Relaxed structures from a DFT study of an O vacancy near the interface of Al2O3 on GaN(0001)

They can include metastable forms and reference structures, such as a clean host or a free molecule. Learned potentials proposed many of the starting structures, and made any amorphous part.

A periodic cell (Al52Ga75H4N75O78, charge +1, net moment 1 μB), relaxed in r2SCAN:
284
Lattice="11.4785 0 0 -0.4415 11.47 0 -0.3313 -0.3754 23.6772" pbc="T T T"
N 3.46 0.935 0.015
N 8.758 2.463 0.147
N 2.554 4.018 0.057
N 7.889 5.501 0.058
N 6.958 8.576 0.13
N 3.891 9.392 0.139
N 6.549 0.191 0.236
N 0.349 1.706 0.211
N 10.975 4.771 0.162
N 4.758 6.296 0.164
N 1.688 7.083 0.236
N 10.043 7.83 0.301
N 9.157 10.891 0.308
Ga 5.195 1.509 0.716
Ga 2.164 2.223 0.72
Ga 7.382 3.752 0.71
Ga 2.522 10.648 0.704
Ga 10.487 3.007 0.814
Ga 4.33 4.495 0.755
Ga 1.247 5.256 0.805
Ga 9.598 6.004 0.829
Ga 6.572 6.767 0.769
Ga 3.483 7.602 0.803
Ga 0.341 8.392 0.798
Ga 5.66 9.845 0.812
Ga 10.968 11.356 0.806
Ga 8.306 0.737 0.874
Ga 8.682 9.083 0.891
N 5.193 1.459 2.684
N 2.113 2.22 2.679
N 7.399 3.74 2.693
N 4.311 4.505 2.71
N 1.236 5.275 2.741
N 6.533 6.799 2.725
N 3.437 7.58 2.737
N 0.354 8.348 2.74
N 5.641 9.867 2.747
N 2.533 10.636 2.677
N 10.953 11.387 2.743
N 8.286 0.701 2.792
N 10.502 2.979 2.75
N 9.617 6.022 2.768
N 8.717 9.098 2.809
Ga 3.43 0.944 3.336
Ga 5.641 3.233 3.349
Ga 6.507 0.19 3.377
Ga 0.356 1.705 3.372
Ga 8.724 2.492 3.39
Ga 2.554 3.991 3.369
Ga 10.949 4.759 3.397
Ga 7.84 5.513 3.372
Ga 4.761 6.291 3.352
Ga 1.671 7.062 3.38
Ga 10.062 7.816 3.385
Ga 6.948 8.58 3.404
Ga 3.861 9.373 3.359
Ga 0.795 10.122 3.393
Ga 9.178 10.89 3.402
N 6.507 0.184 5.32
N 3.415 0.938 5.295
N 0.34 1.696 5.323
N 8.727 2.475 5.339
N 5.633 3.232 5.301
N 2.534 3.988 5.322
N 10.935 4.754 5.345
N 7.835 5.522 5.32
N 4.748 6.297 5.305
N 1.655 7.048 5.328
N 10.054 7.814 5.334
N 6.951 8.593 5.344
N 3.856 9.362 5.31
N 0.776 10.108 5.334
N 9.173 10.885 5.346
Ga 5.176 1.452 5.947
Ga 4.307 4.508 5.93
Ga 3.421 7.573 5.945
Ga 11.381 -0.085 5.984
Ga 8.276 0.683 5.966
Ga 2.097 2.203 5.972
Ga 10.498 2.966 5.978
Ga 7.393 3.743 5.962
Ga 1.217 5.268 5.982
Ga 9.6 6.029 5.962
Ga 6.515 6.802 5.952
Ga 0.336 8.324 5.978
Ga 8.732 9.094 5.969
Ga 5.62 9.874 5.96
Ga 2.535 10.631 5.966
N -0.093 -0.103 7.936
N 8.27 0.669 7.918
N 5.158 1.452 7.894
N 2.081 2.195 7.934
N 10.495 2.95 7.936
N 7.387 3.738 7.912
N 4.299 4.512 7.874
N 9.584 6.02 7.911
N 6.515 6.817 7.897
N 3.408 7.573 7.896
N 0.33 8.309 7.93
N 8.74 9.089 7.918
N 5.61 9.885 7.906
N 2.517 10.623 7.912
N 1.198 5.26 7.951
Ga 8.714 2.451 8.539
Ga 5.609 3.229 8.516
Ga 2.553 3.98 8.527
Ga 7.816 5.529 8.549
Ga 4.745 6.3 8.492
Ga 6.952 8.621 8.514
Ga 3.845 9.362 8.538
Ga 6.488 0.204 8.561
Ga 3.41 0.921 8.57
Ga 0.323 1.662 8.605
Ga 10.885 4.747 8.562
Ga 1.659 7.054 8.566
Ga 10.045 7.789 8.566
Ga 0.774 10.079 8.597
Ga 9.174 10.878 8.563
N 4.747 6.313 10.422
N 6.453 0.258 10.514
N 3.383 0.904 10.526
N 8.706 2.452 10.479
N 5.592 3.242 10.455
N 2.574 3.971 10.487
N 10.847 4.739 10.538
N 7.774 5.532 10.512
N 10.041 7.754 10.519
N 6.951 8.672 10.451
N 3.829 9.371 10.479
N 9.19 10.884 10.507
N 0.307 1.623 10.598
N 1.673 7.019 10.555
N 0.78 10.01 10.558
Ga 7.36 3.717 11.047
Ga 1.194 5.205 10.988
Ga 2.093 2.192 11.119
Ga 10.444 2.922 11.119
Ga 4.341 4.552 11.076
Ga 6.476 6.876 11.062
Ga 3.459 7.59 11.081
Ga 8.743 9.111 11.063
Ga 5.596 9.936 11.079
Ga 8.255 0.664 11.171
Ga 5.102 1.514 11.189
Ga 9.505 6.02 11.226
Ga 0.312 8.229 11.23
Ga 2.509 10.596 11.207
Ga -0.537 11.254 11.27
H 8.297 0.582 12.699
O 1.064 4.978 12.825
O 6.509 7.399 12.837
O 7.278 3.351 12.875
O 4.727 4.755 12.945
O 3.843 7.54 12.894
O 9.021 8.961 12.896
O 5.269 10.057 12.895
O 4.687 1.938 13.005
O 1.854 2.379 12.952
O 10.385 2.991 13.07
O 8.965 6.129 13.08
O 0.187 7.808 13.128
O -0.281 10.636 13.057
O 2.501 10.806 13.092
Al 8.076 7.682 13.624
Al 0.566 3.47 13.696
Al 5.596 3.305 13.78
Al 5.238 8.447 13.805
Al 8.708 2.903 13.878
Al 4.027 6.093 13.891
Al 0.834 6.348 13.906
Al 10.528 9.174 14.017
Al 4.09 10.972 13.997
Al 1.073 11.05 14.292
Al 2.954 2.309 14.372
O 8.617 1.317 14.698
O 2.428 6.155 14.729
Al 9.342 5.718 14.794
O -0.313 5.332 14.873
O 6.925 8.638 14.854
O 9.589 7.614 15.014
O 4.235 9.469 15.002
O 5.55 0.496 15.067
O 0.377 0.77 15.059
O 4.155 3.49 15.059
O 5.039 6.864 15.086
O 3.103 0.684 15.185
O 6.687 2.999 15.238
O 1.425 3.099 15.232
O 8.973 4.041 15.166
O 0.624 9.522 15.232
O 9.407 10.241 15.204
Al 10.116 0.51 15.305
Al 7.033 1.21 15.612
O 7.553 5.978 15.697
Al 7.9 9.698 15.919
Al 6.459 7.33 16.117
Al 7.487 4.239 16.307
Al 4.503 0.872 16.55
Al 0.606 2.024 16.471
Al 2.509 6.5 16.456
O 7.277 11.154 16.59
O 10.282 1.596 16.693
Al -0.137 5.204 16.663
Al 4.083 9.207 16.692
Al 4.323 3.902 16.772
O 0.783 6.71 16.813
Al 9.518 7.643 16.802
O 2.668 8.198 16.838
Al 0.9 8.786 16.833
O 9.76 5.922 17.087
O 7.947 8.343 17.09
O 6.189 1.502 17.257
O 5.922 4.516 17.369
O 3.206 5.196 17.419
O 5.346 8.093 17.364
O 3.81 2.331 17.452
O 0.178 3.663 17.454
O 10.666 8.788 17.488
O 3.99 10.793 17.524
O 1.319 1.159 17.805
O 8.559 3.818 17.793
Al 9.563 2.406 18.043
Al 7.205 0.437 18.117
O 1.452 9.731 18.373
O 8.63 1.101 18.834
Al 9.093 5.368 18.757
Al 1.581 -0.079 18.913
Al 5.104 7.714 19.082
Al 3.518 2.354 19.217
Al 5.953 4.672 19.181
Al 10.118 8.877 19.183
Al 0.391 3.479 19.329
O 9.623 7.145 19.311
O 5.979 10.82 19.256
O 10.709 2.147 19.419
O 2.223 3.621 19.389
O 10.767 4.937 19.442
Al 2.965 5.326 19.365
O 4.688 6.026 19.4
O 3.757 8.848 19.433
O 8.895 10.148 19.404
Al 4.148 10.671 19.398
O 1.699 6.627 19.478
O 3.235 0.538 19.605
Al 1.933 8.454 19.603
O 4.976 3.28 19.73
O 7.566 5.194 19.736
Al 10.087 0.476 19.821
Al 7.229 9.735 19.841
Al -0.154 6.583 19.938
O 6.559 8.15 19.911
O 0.106 8.41 20.092
O -0.19 11.067 20.128
O 0.569 3.617 21.299
O 3.081 5.149 21.285
O 4.059 10.715 21.321
O 6.78 2.064 21.383
O 2.007 8.956 21.352
O 9.388 0.64 21.476
O 3.495 2.311 21.461
Al 5.343 2.984 21.639
O 8.997 3.84 21.592
O 5.834 4.808 21.585
O 10.817 6.254 21.644
Al 0.323 9.702 21.611
O 7.262 9.796 21.612
Al 7.627 5.133 21.691
O 8.001 6.918 21.747
O 4.817 7.686 21.69
O 9.965 9.203 21.732
Al 3.219 0.507 21.769
Al 2.265 3.655 21.848
Al 8.387 2.126 21.947
Al 6.639 8.104 21.871
Al 10.642 4.464 21.974
Al 4.497 5.931 21.99
Al 3.66 9.079 21.965
Al 9.621 7.474 22.157
Al 8.769 10.476 22.183
H 6.253 -0.192 22.892
H -0.004 1.316 22.867
H 1.338 6.704 22.893
N 0.436 9.762 23.632
N 5.287 2.887 23.665

A periodic cell (Al52Ga75H4N75O78, charge +2), relaxed in r2SCAN:
284
Lattice="11.4785 0 0 -0.4415 11.47 0 -0.3313 -0.3754 23.6772" pbc="T T T"
N 2.555 4.025 0.051
N 7.886 5.498 0.057
N 6.95 8.578 0.12
N 3.877 9.389 0.109
N 6.537 0.189 0.229
N 0.337 1.702 0.189
N 8.746 2.46 0.152
N 10.969 4.763 0.162
N 4.755 6.302 0.163
N 1.679 7.085 0.227
N 10.031 7.823 0.306
N 9.14 10.888 0.321
Ga 5.191 1.513 0.704
Ga 2.148 2.228 0.685
Ga 7.379 3.753 0.722
Ga 2.504 10.635 0.67
Ga 10.477 3.005 0.819
Ga 4.326 4.504 0.76
Ga 1.237 5.257 0.81
Ga 9.594 5.996 0.839
Ga 6.571 6.769 0.771
Ga 3.475 7.601 0.8
Ga 0.327 8.388 0.793
Ga 5.649 9.84 0.807
Ga 10.952 11.356 0.803
Ga 8.293 0.738 0.887
Ga 8.67 9.077 0.899
N 2.108 2.214 2.644
N 2.521 10.639 2.639
N 5.172 1.456 2.655
N 10.495 2.975 2.749
N 7.389 3.738 2.694
N 4.303 4.505 2.705
N 1.228 5.273 2.738
N 6.526 6.798 2.721
N 3.427 7.581 2.728
N 0.347 8.35 2.729
N 5.629 9.864 2.736
N 10.944 11.385 2.733
N 8.273 0.7 2.796
N 9.609 6.018 2.771
N 8.706 9.095 2.811
Ga 3.414 0.941 3.328
Ga 5.629 3.231 3.346
Ga 6.492 0.186 3.373
Ga 0.351 1.702 3.365
Ga 8.716 2.49 3.397
Ga 2.546 3.986 3.361
Ga 10.941 4.756 3.402
Ga 7.831 5.513 3.377
Ga 4.753 6.293 3.353
Ga 1.663 7.062 3.379
Ga 10.053 7.814 3.388
Ga 6.937 8.579 3.407
Ga 3.848 9.374 3.352
Ga 0.788 10.122 3.386
Ga 9.167 10.887 3.404
N 6.495 0.183 5.312
N 3.406 0.935 5.281
N 0.335 1.693 5.313
N 8.719 2.473 5.34
N 5.623 3.226 5.293
N 2.526 3.983 5.312
N 10.928 4.75 5.344
N 7.826 5.52 5.32
N 4.739 6.295 5.301
N 1.647 7.046 5.322
N 10.046 7.812 5.332
N 6.941 8.593 5.342
N 3.845 9.362 5.3
N 0.77 10.107 5.324
N 9.165 10.883 5.344
Ga 5.165 1.449 5.947
Ga 4.299 4.504 5.927
Ga 3.412 7.572 5.943
Ga 11.374 -0.088 5.981
Ga 8.265 0.68 5.965
Ga 2.09 2.199 5.97
Ga 10.492 2.962 5.978
Ga 7.383 3.74 5.963
Ga 1.211 5.264 5.979
Ga 9.592 6.026 5.963
Ga 6.506 6.801 5.954
Ga 0.329 8.323 5.977
Ga 8.723 9.092 5.969
Ga 5.609 9.873 5.958
Ga 2.526 10.629 5.964
N -0.1 -0.106 7.932
N 8.261 0.666 7.915
N 5.15 1.448 7.891
N 2.075 2.191 7.929
N 10.489 2.946 7.934
N 7.378 3.734 7.911
N 4.292 4.508 7.871
N 1.193 5.256 7.946
N 9.576 6.016 7.91
N 6.506 6.815 7.897
N 3.402 7.571 7.894
N 0.324 8.307 7.927
N 8.731 9.087 7.916
N 5.602 9.884 7.904
N 2.51 10.621 7.909
Ga 8.707 2.448 8.537
Ga 5.601 3.225 8.518
Ga 2.547 3.976 8.525
Ga 7.807 5.526 8.547
Ga 4.737 6.296 8.492
Ga 6.943 8.618 8.514
Ga 3.837 9.36 8.538
Ga 6.481 0.202 8.561
Ga 3.404 0.917 8.57
Ga 0.317 1.659 8.602
Ga 10.88 4.743 8.558
Ga 1.652 7.05 8.563
Ga 10.038 7.787 8.561
Ga 0.767 10.077 8.595
Ga 9.166 10.877 8.561
N 4.739 6.309 10.425
N 6.449 0.255 10.515
N 3.379 0.9 10.528
N 8.702 2.45 10.478
N 5.586 3.236 10.46
N 2.568 3.966 10.486
N 10.843 4.736 10.536
N 7.764 5.529 10.509
N 10.034 7.753 10.514
N 6.942 8.668 10.453
N 3.823 9.369 10.481
N 9.183 10.883 10.506
N 0.303 1.619 10.597
N 1.668 7.013 10.553
N 0.774 10.007 10.559
Ga 7.356 3.713 11.047
Ga 1.19 5.2 10.986
Ga 2.088 2.187 11.117
Ga 10.442 2.919 11.115
Ga 4.334 4.547 11.076
Ga 6.468 6.872 11.062
Ga 3.452 7.587 11.081
Ga 8.736 9.108 11.057
Ga 5.59 9.934 11.081
Ga 8.25 0.663 11.171
Ga 5.097 1.508 11.191
Ga 9.498 6.016 11.21
Ga 0.306 8.223 11.22
Ga 2.503 10.593 11.208
Ga -0.544 11.252 11.266
H 8.296 0.59 12.702
O 1.071 4.968 12.827
O 6.493 7.396 12.843
O 7.281 3.342 12.878
O 3.836 7.539 12.898
O 9.011 8.958 12.893
O 5.261 10.06 12.899
O 4.688 1.917 13.023
O 1.86 2.365 12.955
O 4.721 4.742 12.952
O 10.394 2.983 13.072
O 8.951 6.123 13.063
O 0.18 7.801 13.121
O -0.291 10.634 13.061
O 2.497 10.808 13.099
Al 8.065 7.678 13.616
Al 0.578 3.456 13.696
Al 5.602 3.295 13.782
Al 5.225 8.453 13.803
Al 8.718 2.892 13.873
Al 4.027 6.089 13.888
Al 0.838 6.344 13.897
Al 10.52 9.161 14.002
Al 4.09 10.987 14.001
Al 1.069 11.022 14.284
Al 2.969 2.294 14.366
O 8.643 1.315 14.713
O 2.428 6.157 14.731
Al 9.349 5.706 14.758
O -0.311 5.338 14.874
O 6.921 8.634 14.865
O 9.58 7.597 14.995
O 4.221 9.475 15.009
O 5.575 0.477 15.084
O 0.406 0.738 15.096
O 4.163 3.472 15.073
O 5.024 6.858 15.102
O 3.135 0.683 15.202
O 6.697 2.991 15.242
O 1.43 3.081 15.24
O 8.978 4.04 15.16
O 0.625 9.495 15.228
O 9.415 10.224 15.208
Al 10.136 0.493 15.318
Al 7.053 1.208 15.614
O 7.561 5.982 15.713
Al 7.902 9.698 15.921
Al 6.448 7.326 16.115
Al 7.501 4.235 16.304
Al 0.633 2.002 16.491
Al 2.522 6.503 16.455
Al 4.52 0.878 16.551
O 7.308 11.163 16.601
O 10.312 1.561 16.722
Al -0.131 5.194 16.66
Al 4.075 9.217 16.695
Al 4.327 3.899 16.778
O 0.799 6.693 16.828
Al 9.502 7.617 16.766
Al 0.891 8.767 16.827
O 2.665 8.204 16.875
O 9.773 5.914 17.112
O 7.959 8.353 17.109
O 6.201 1.503 17.266
O 5.929 4.515 17.363
O 3.212 5.199 17.43
O 5.346 8.112 17.368
O 3.819 2.323 17.48
O 0.18 3.652 17.466
O 10.663 8.735 17.484
O 3.97 10.807 17.557
O 8.574 3.797 17.796
O 1.348 1.179 17.877
Al 7.235 0.453 18.119
Al 9.589 2.391 18.054
O 1.408 9.754 18.379
Al 9.104 5.343 18.763
O 8.653 1.096 18.868
Al 1.59 -0.073 18.974
Al 5.117 7.721 19.082
Al 3.523 2.387 19.233
Al 5.964 4.682 19.163
Al 10.091 8.802 19.155
O 6.016 10.81 19.235
Al 0.406 3.472 19.333
O 10.738 2.126 19.439
O 2.233 3.644 19.407
Al 2.973 5.354 19.364
O 4.7 6.036 19.395
O 9.618 7.106 19.355
O 8.971 10.155 19.427
Al 4.201 10.651 19.391
O 10.781 4.92 19.465
O 1.707 6.666 19.514
O 3.761 8.855 19.456
Al 1.922 8.499 19.599
O 4.993 3.297 19.731
O 7.572 5.182 19.737
O 3.22 0.53 19.759
Al 7.272 9.736 19.828
Al 10.111 0.483 19.872
O 6.578 8.158 19.901
Al -0.148 6.567 19.959
O 0.088 8.416 20.113
O -0.065 11.136 20.341
O 0.577 3.603 21.309
O 3.083 5.18 21.285
O 2.001 9.198 21.298
O 4.195 10.715 21.32
O 6.765 2.055 21.388
O 9.385 0.637 21.503
O 3.529 2.365 21.458
Al 5.371 3.039 21.643
O 8.993 3.83 21.592
O 5.838 4.833 21.593
Al 0.234 9.65 21.6
O 7.254 9.807 21.598
Al 3.525 0.59 21.733
Al 7.631 5.135 21.694
O 10.822 6.247 21.662
O 7.986 6.915 21.745
O 4.811 7.699 21.671
O 9.919 9.182 21.747
Al 2.268 3.694 21.853
Al 6.637 8.113 21.863
Al 3.667 9.097 21.943
Al 8.374 2.123 21.958
Al 10.641 4.45 21.977
Al 4.499 5.95 21.996
Al 9.602 7.452 22.167
Al 8.746 10.472 22.204
H -0.057 1.323 22.847
H 6.271 -0.203 22.887
H 1.323 6.687 22.885
N 3.094 0.539 23.564
N 0.415 9.768 23.592
N 5.28 2.892 23.659

A periodic cell (Al52Ga75H4N75O78), relaxed in r2SCAN:
284
Lattice="11.4785 0 0 -0.4415 11.47 0 -0.3313 -0.3754 23.6772" pbc="T T T"
N 3.45 0.912 0.048
N 7.887 5.509 0.049
N 8.763 2.465 0.138
N 2.546 3.998 0.062
N 10.974 4.787 0.134
N 6.976 8.566 0.143
N 6.557 0.181 0.237
N 0.349 1.698 0.236
N 4.758 6.276 0.176
N 3.908 9.378 0.176
N 0.818 10.099 0.172
N 1.694 7.068 0.259
N 10.068 7.841 0.293
N 9.179 10.9 0.292
Ga 5.186 1.494 0.7
Ga 2.168 2.206 0.738
Ga 7.379 3.752 0.689
Ga 10.492 3.019 0.798
Ga 4.321 4.479 0.754
Ga 1.247 5.244 0.798
Ga 9.599 6.016 0.808
Ga 6.571 6.761 0.772
Ga 3.49 7.587 0.821
Ga 5.677 9.834 0.819
Ga 2.576 10.645 0.804
Ga 8.317 0.733 0.86
Ga 0.354 8.354 0.872
Ga 8.701 9.091 0.883
Ga 10.975 11.354 0.856
N 5.2 1.453 2.685
N 2.117 2.212 2.702
N 10.507 2.981 2.745
N 7.402 3.738 2.683
N 4.313 4.495 2.716
N 1.238 5.267 2.744
N 6.538 6.794 2.732
N 8.294 0.697 2.787
N 9.62 6.022 2.76
N 3.443 7.571 2.759
N 0.358 8.328 2.801
N 8.729 9.096 2.809
N 5.654 9.861 2.76
N 2.558 10.63 2.753
N 10.955 11.384 2.785
Ga 5.648 3.226 3.346
Ga 6.515 0.188 3.378
Ga 3.444 0.948 3.364
Ga 0.357 1.709 3.386
Ga 8.729 2.49 3.383
Ga 2.556 3.985 3.376
Ga 10.95 4.76 3.396
Ga 7.847 5.507 3.367
Ga 4.769 6.28 3.36
Ga 1.682 7.045 3.406
Ga 10.059 7.808 3.405
Ga 6.961 8.575 3.408
Ga 3.883 9.358 3.391
Ga 0.803 10.114 3.42
Ga 9.178 10.887 3.417
N 6.514 0.182 5.326
N 3.423 0.94 5.319
N 0.342 1.697 5.337
N 8.731 2.473 5.338
N 5.64 3.228 5.304
N 2.538 3.987 5.332
N 10.938 4.753 5.349
N 7.843 5.518 5.32
N 4.757 6.291 5.314
N 3.868 9.354 5.337
N 1.664 7.041 5.351
N 10.054 7.809 5.352
N 6.961 8.588 5.351
N 0.781 10.105 5.36
N 9.174 10.88 5.361
Ga 4.314 4.503 5.935
Ga 11.384 -0.086 5.997
Ga 8.28 0.683 5.975
Ga 5.185 1.451 5.958
Ga 2.1 2.203 5.984
Ga 10.499 2.967 5.986
Ga 7.399 3.742 5.967
Ga 1.219 5.262 5.996
Ga 9.603 6.025 5.975
Ga 6.525 6.798 5.961
Ga 3.431 7.565 5.963
Ga 0.339 8.318 5.993
Ga 8.736 9.09 5.987
Ga 5.633 9.871 5.972
Ga 2.543 10.628 5.979
N -0.092 -0.103 7.947
N 8.275 0.668 7.926
N 5.164 1.452 7.902
N 2.083 2.196 7.942
N 10.498 2.952 7.944
N 7.394 3.74 7.918
N 4.305 4.512 7.878
N 9.588 6.019 7.923
N 6.525 6.815 7.907
N 3.416 7.57 7.91
N 0.331 8.306 7.943
N 8.745 9.086 7.934
N 5.62 9.884 7.918
N 2.522 10.623 7.923
N 1.2 5.259 7.963
Ga 5.615 3.231 8.522
Ga 2.559 3.98 8.533
Ga 4.755 6.298 8.505
Ga 6.959 8.617 8.533
Ga 3.852 9.361 8.545
Ga 6.494 0.205 8.572
Ga 3.414 0.922 8.576
Ga 0.325 1.663 8.615
Ga 8.718 2.45 8.55
Ga 10.885 4.748 8.581
Ga 7.825 5.53 8.572
Ga 1.663 7.056 8.578
Ga 10.049 7.785 8.592
Ga 0.776 10.078 8.606
Ga 9.176 10.875 8.58
N 4.757 6.316 10.431
N 6.454 0.26 10.521
N 3.382 0.909 10.528
N 8.71 2.45 10.487
N 5.597 3.247 10.456
N 2.581 3.974 10.486
N 7.787 5.534 10.536
N 10.043 7.75 10.542
N 6.955 8.67 10.466
N 3.835 9.374 10.482
N 9.189 10.879 10.521
N 0.307 1.623 10.602
N 10.848 4.743 10.552
N 1.678 7.028 10.56
N 0.781 10.011 10.561
Ga 1.202 5.212 10.981
Ga 2.091 2.197 11.129
Ga 10.449 2.924 11.131
Ga 7.363 3.717 11.056
Ga 4.345 4.555 11.085
Ga 6.484 6.874 11.091
Ga 3.466 7.592 11.09
Ga 8.745 9.105 11.098
Ga 5.6 9.935 11.088
Ga 8.257 0.662 11.183
Ga 5.101 1.52 11.193
Ga 2.511 10.599 11.204
Ga 9.512 6.022 11.29
Ga 0.313 8.235 11.252
Ga -0.537 11.253 11.283
H 8.294 0.573 12.71
O 1.095 5.001 12.808
O 1.836 2.404 12.95
O 7.269 3.346 12.875
O 4.737 4.771 12.945
O 6.533 7.392 12.859
O 3.858 7.546 12.896
O 9.025 8.947 12.922
O 5.274 10.055 12.896
O 4.669 1.963 12.992
O 10.382 3.006 13.069
O 8.999 6.129 13.147
O 0.188 7.81 13.14
O -0.285 10.63 13.055
O 2.503 10.809 13.08
Al 0.551 3.528 13.709
Al 8.098 7.666 13.683
Al 5.586 3.31 13.782
Al 5.261 8.447 13.822
Al 8.704 2.927 13.88
Al 4.035 6.103 13.902
Al 0.841 6.353 13.903
Al 4.085 10.963 13.995
Al 10.519 9.165 14.07
Al 1.071 11.063 14.278
Al 2.943 2.322 14.363
O 8.613 1.335 14.696
O 2.431 6.157 14.727
O -0.279 5.28 14.836
Al 9.351 5.759 14.931
O 6.925 8.644 14.865
O 5.541 0.501 15.043
O 0.378 0.797 15.028
O 4.142 3.509 15.047
O 4.239 9.473 14.999
O 5.035 6.885 15.097
O 9.569 7.651 15.112
O 3.1 0.69 15.164
O 6.659 2.988 15.238
O 1.436 3.127 15.22
O 8.943 4.053 15.164
O 0.647 9.539 15.209
O 9.413 10.272 15.19
Al 10.12 0.53 15.284
Al 7.03 1.191 15.604
O 7.497 5.971 15.712
Al 7.948 9.66 15.932
Al 6.461 7.351 16.15
Al 7.441 4.24 16.288
Al 0.614 2.055 16.44
Al 4.499 0.87 16.542
Al 2.503 6.502 16.456
Al -0.104 5.193 16.624
O 7.267 11.119 16.57
O 10.298 1.603 16.68
Al 4.077 9.2 16.685
Al 4.305 3.906 16.767
O 0.765 6.726 16.789
O 2.664 8.197 16.794
Al 0.905 8.785 16.803
O 9.752 5.838 16.926
Al 9.513 7.613 17.095
O 7.898 8.324 17.113
O 6.176 1.466 17.239
O 3.836 2.338 17.445
O 0.184 3.67 17.433
O 5.893 4.499 17.387
O 3.184 5.191 17.411
O 5.312 8.084 17.389
O 10.672 8.913 17.417
O 3.983 10.781 17.516
O 1.443 1.246 17.717
O 8.504 3.821 17.762
Al 9.532 2.438 17.986
Al 7.163 0.375 18.096
O 1.493 9.711 18.354
Al 9.06 5.336 18.691
Al 1.602 -0.064 18.755
O 8.555 1.153 18.762
O 9.604 7.117 18.981
Al 5.059 7.69 19.098
Al 10.397 9.407 19.101
Al 3.48 2.327 19.2
Al 5.925 4.646 19.202
Al 0.362 3.496 19.31
O 5.942 10.785 19.274
O 10.638 2.206 19.385
O 2.2 3.61 19.378
O 10.722 4.933 19.402
Al 2.928 5.311 19.37
O 4.656 5.999 19.414
O 1.662 6.591 19.436
O 8.798 10.163 19.385
Al 4.098 10.641 19.41
O -0.45 11.079 19.45
O 3.71 8.812 19.469
O 3.21 0.516 19.556
Al 9.963 0.539 19.707
O 7.551 5.185 19.725
Al 1.878 8.411 19.652
O 4.943 3.245 19.759
Al -0.252 6.635 19.797
Al 7.201 9.681 19.841
O 6.509 8.114 19.944
O 0.072 8.397 19.968
O 0.546 3.623 21.283
O 3.074 5.113 21.297
O 3.949 10.653 21.325
O 9.407 0.664 21.428
O 6.777 2.043 21.395
O 3.406 2.232 21.461
O 10.778 6.29 21.546
O 1.983 8.666 21.472
Al 5.316 2.937 21.628
O 8.986 3.851 21.587
O 5.839 4.789 21.578
O 7.332 9.757 21.617
Al 7.636 5.152 21.664
O 8.06 6.944 21.731
O 4.832 7.652 21.734
Al 3.018 0.392 21.762
Al 2.243 3.618 21.84
O 10.139 9.295 21.781
Al 8.391 2.134 21.933
Al 10.631 4.505 21.929
Al 6.659 8.087 21.883
Al 0.573 9.799 21.937
Al 4.493 5.898 21.992
Al 3.639 9.007 21.988
Al 9.686 7.552 22.139
Al 8.844 10.492 22.146
H 6.258 -0.205 22.892
H 0.004 1.283 22.892
H 1.344 6.736 22.916
N 5.277 2.874 23.658
